Relaxed structures: R-3m RbDyS2(10-14) on I-42d ZnSnSb2(110)

3 cells of RbDyS2(10-14) on 2 of ZnSnSb2(110), with [20-2-1] along [1-10]; the film is strained by +4.1% and −0.4% in the plane and −0.4% along its normal. The learned potential PET-MAD placed the film on the substrate, for up to three pairs of terminations. DFT then relaxed up to 6 Å on each side of the interface, with the rest of the substrate held and the rest of the film rigid, and the same atoms of each slab alone.

The interface (21 Dy, 21 Rb, 42 S, 40 Sb, 20 Sn and 20 Zn atoms), relaxed in r2SCAN+rVV10:
164
Lattice="5.1222 7.2678 0 -10.3122 7.2678 0 0 0 56" pbc="T T F"
Sb -9.178 6.548 7.271
Sb -1.461 6.548 7.271
Sb -6.647 10.028 7.312
Sb 1.07 10.028 7.312
Sn -1.621 3.931 8.066
Zn -6.886 7.476 8.072
Zn 0.831 7.476 8.072
Sn -4.216 11.199 8.066
Zn -2.51 7.201 9.618
Zn -5.105 14.468 9.618
Sb -5.071 6.464 9.658
Sb 2.646 6.464 9.658
Sn -5.165 3.642 9.755
Sn 2.552 3.642 9.755
Sb -0.058 2.574 9.918
Sb -2.653 9.842 9.918
Sb -1.382 6.269 11.849
Sb -3.977 13.537 11.849
Zn -1.298 3.634 11.986
Sn -6.454 7.268 11.986
Sn 1.264 7.268 11.986
Zn -3.892 10.902 11.986
Sb -3.798 2.823 12.105
Sb -6.394 10.09 12.105
Sb 0.06 2.823 14.09
Sb -2.535 10.09 14.09
Sn 0 0 14.209
Zn -5.156 3.634 14.209
Zn 2.561 3.634 14.209
Sn -2.595 7.268 14.209
Sb -5.233 6.262 14.328
Sb 2.484 6.262 14.328
Sb -6.531 9.896 16.313
Sb 1.187 9.896 16.313
Sn -1.298 3.634 16.431
Zn -6.454 7.268 16.431
Zn 1.264 7.268 16.431
Sn -3.892 10.902 16.431
Sb -8.955 6.457 16.55
Sb -1.238 6.457 16.55
Sb -5.096 6.457 18.535
Sb 2.621 6.457 18.535
Zn 0 0 18.654
Sn -5.156 3.634 18.654
Sn 2.561 3.634 18.654
Zn -2.595 7.268 18.654
Sb -0.077 2.628 18.773
Sb -2.672 9.896 18.773
Sb -1.374 6.262 20.758
Sb -3.969 13.53 20.758
Zn -1.298 3.634 20.877
Sn -6.454 7.268 20.877
Sn 1.264 7.268 20.877
Zn -3.892 10.902 20.877
Sb -3.798 2.823 20.996
Sb -6.394 10.09 20.996
Sb 0.1 2.808 22.946
Zn -5.24 3.694 23.038
Sb -2.586 10.07 22.957
Sn -10.274 7.254 23.111
Sn -2.581 7.26 23.128
Sb 2.538 6.188 23.152
Sb -5.236 6.313 23.24
Zn -7.7 10.815 23.187
Sb 1.218 9.81 25.012
Sn -1.354 3.72 25.173
Zn 1.306 7.182 25.186
Sn -3.97 10.818 25.301
Sb -8.818 6.38 25.413
Sb -1.21 6.506 25.487
Zn -6.305 7.285 25.451
Sb -6.649 9.899 25.478
Zn 4.748 7.387 26.846
Sn -5.383 3.832 26.946
Sb 2.379 6.72 27.49
Sb -0.415 2.641 27.575
Sn 2.076 3.962 27.585
Sb -5.086 6.464 27.644
Sb -2.693 9.869 27.604
Zn -2.491 7.108 27.759
S -1.623 6.398 29.948
Rb -4.967 12.211 29.876
S 2.077 3.852 30.179
Dy -0.909 3.696 30.606
S -4.969 8.837 30.569
Dy -4.345 6.232 30.704
Rb 1.674 7.449 30.705
Rb -1.651 9.787 30.772
S -0.104 1.036 30.896
S -3.594 3.476 30.873
Dy -7.601 8.491 30.866
S -7.079 5.842 30.976
S -0.743 3.832 33.294
S -4.204 6.204 33.416
Rb 2.533 4.728 33.498
S -7.66 8.64 33.471
Dy -0.132 1.046 33.603
Dy -3.546 3.515 33.614
Rb -1.002 7.147 33.565
Rb -4.434 9.593 33.631
Dy -7.008 5.876 33.656
S -4.646 12.905 33.847
S 2.226 8.068 33.852
S -1.185 10.461 33.869
S -0.082 1.113 36.366
S -3.519 3.536 36.366
S -6.957 5.959 36.366
Rb -0.305 4.458 36.593
Rb -3.742 6.88 36.593
Dy 2.258 8.09 36.592
Rb -7.18 9.303 36.593
Dy -1.179 10.512 36.592
Dy -4.617 12.935 36.592
S 2.91 5.378 36.818
S -0.527 7.8 36.818
S -3.964 10.223 36.818
S 2.271 8.103 39.337
S -1.166 10.525 39.337
S -4.603 12.948 39.337
Rb 0.364 1.757 39.564
Rb -3.074 4.179 39.564
Dy 2.927 5.389 39.563
Rb -6.511 6.602 39.564
Dy -0.511 7.811 39.563
Dy -3.948 10.234 39.563
S 0.142 5.099 39.789
S -3.296 7.522 39.789
S -6.733 9.944 39.789
S 2.94 5.402 42.309
S -0.497 7.824 42.309
S -3.935 10.247 42.309
Dy 0.158 5.11 42.535
Dy -3.279 7.533 42.535
Rb 2.717 8.746 42.536
Dy -6.717 9.955 42.535
Rb -0.72 11.168 42.536
Rb -4.158 13.591 42.536
S 0.81 2.398 42.761
S -2.627 4.821 42.761
S -6.064 7.243 42.761
S 0.175 5.145 45.312
S -3.262 7.568 45.312
S -6.699 9.99 45.312
Dy 0.854 2.455 45.527
Dy -2.584 4.878 45.527
Rb 3.367 6.023 45.528
Dy -6.021 7.3 45.527
Rb -0.07 8.446 45.528
Rb -3.508 10.868 45.528
S -1.953 2.125 45.638
S -5.391 4.547 45.638
S -8.828 6.97 45.638
Dy -2.015 2.039 48.259
S 0.794 2.376 48.267
Dy -5.452 4.462 48.259
S -2.643 4.798 48.267
Dy -8.889 6.884 48.259
S -6.08 7.221 48.267
Rb 0.584 5.726 48.721
S 3.858 6.72 48.687
Rb -2.853 8.149 48.721
S 0.421 9.142 48.687
Rb -6.291 10.571 48.721
S -3.017 11.565 48.687

The strained slab of R-3m RbDyS2(10-14) alone (21 Dy, 21 Rb and 42 S atoms), relaxed in r2SCAN+rVV10:
84
Lattice="5.1222 7.2678 0 -10.3122 7.2678 0 0 0 32" pbc="T T F"
Rb 1.817 7.455 6.847
S 1.977 4.032 6.904
S -1.461 6.454 6.903
S -4.898 8.877 6.904
Rb -1.62 9.879 6.853
Rb -5.059 12.299 6.851
S -0.079 1.115 7.311
S -3.516 3.538 7.311
Dy -0.711 3.866 7.325
S -6.953 5.96 7.311
Dy -4.149 6.289 7.325
Dy -7.586 8.711 7.325
S -0.769 3.785 9.931
S -4.206 6.207 9.931
S -7.644 8.63 9.931
Dy -0.133 1.037 10.047
Dy -3.57 3.46 10.047
Dy -7.008 5.883 10.047
Rb 2.477 4.737 10.053
Rb -0.962 7.163 10.05
Rb -4.397 9.583 10.051
S 2.234 8.046 10.258
S -1.203 10.469 10.258
S -4.641 12.891 10.258
S -0.085 1.101 12.803
S -3.523 3.523 12.803
S -6.96 5.946 12.803
Rb -0.308 4.445 13.03
Rb -3.746 6.868 13.03
Dy 2.255 8.077 13.029
Rb -7.183 9.29 13.03
Dy -1.183 10.5 13.029
Dy -4.62 12.922 13.029
S 2.907 5.365 13.255
S -0.53 7.788 13.255
S -3.968 10.21 13.255
S 2.268 8.09 15.775
S -1.169 10.513 15.775
S -4.607 12.935 15.775
Rb 0.36 1.744 16.002
Rb -3.077 4.167 16.002
Dy 2.924 5.376 16.001
Rb -6.514 6.589 16.002
Dy -0.514 7.799 16.001
Dy -3.951 10.221 16.001
S 0.138 5.086 16.227
S -3.299 7.509 16.227
S -6.736 9.932 16.227
S 2.937 5.389 18.746
S -0.501 7.812 18.746
S -3.938 10.234 18.746
Dy 0.155 5.098 18.972
Dy -3.283 7.52 18.972
Rb 2.714 8.733 18.973
Dy -6.72 9.943 18.972
Rb -0.723 11.156 18.973
Rb -4.161 13.578 18.973
S 0.807 2.385 19.198
S -2.63 4.808 19.198
S -6.068 7.231 19.198
S 0.172 5.133 21.749
S -3.265 7.555 21.749
S -6.703 9.978 21.749
Dy 0.85 2.442 21.964
Dy -2.587 4.865 21.964
Rb 3.364 6.01 21.966
Dy -6.024 7.288 21.964
Rb -0.074 8.433 21.966
Rb -3.511 10.856 21.966
S -1.956 2.112 22.076
S -5.394 4.535 22.076
S -8.831 6.957 22.076
Dy -2.018 2.026 24.697
S 0.791 2.363 24.704
Dy -5.455 4.449 24.697
S -2.646 4.786 24.704
Dy -8.893 6.872 24.697
S -6.084 7.208 24.704
S 3.855 6.707 25.125
S 0.417 9.13 25.125
S -3.02 11.552 25.125
Rb 0.581 5.713 25.159
Rb -2.857 8.136 25.159
Rb -6.294 10.559 25.159
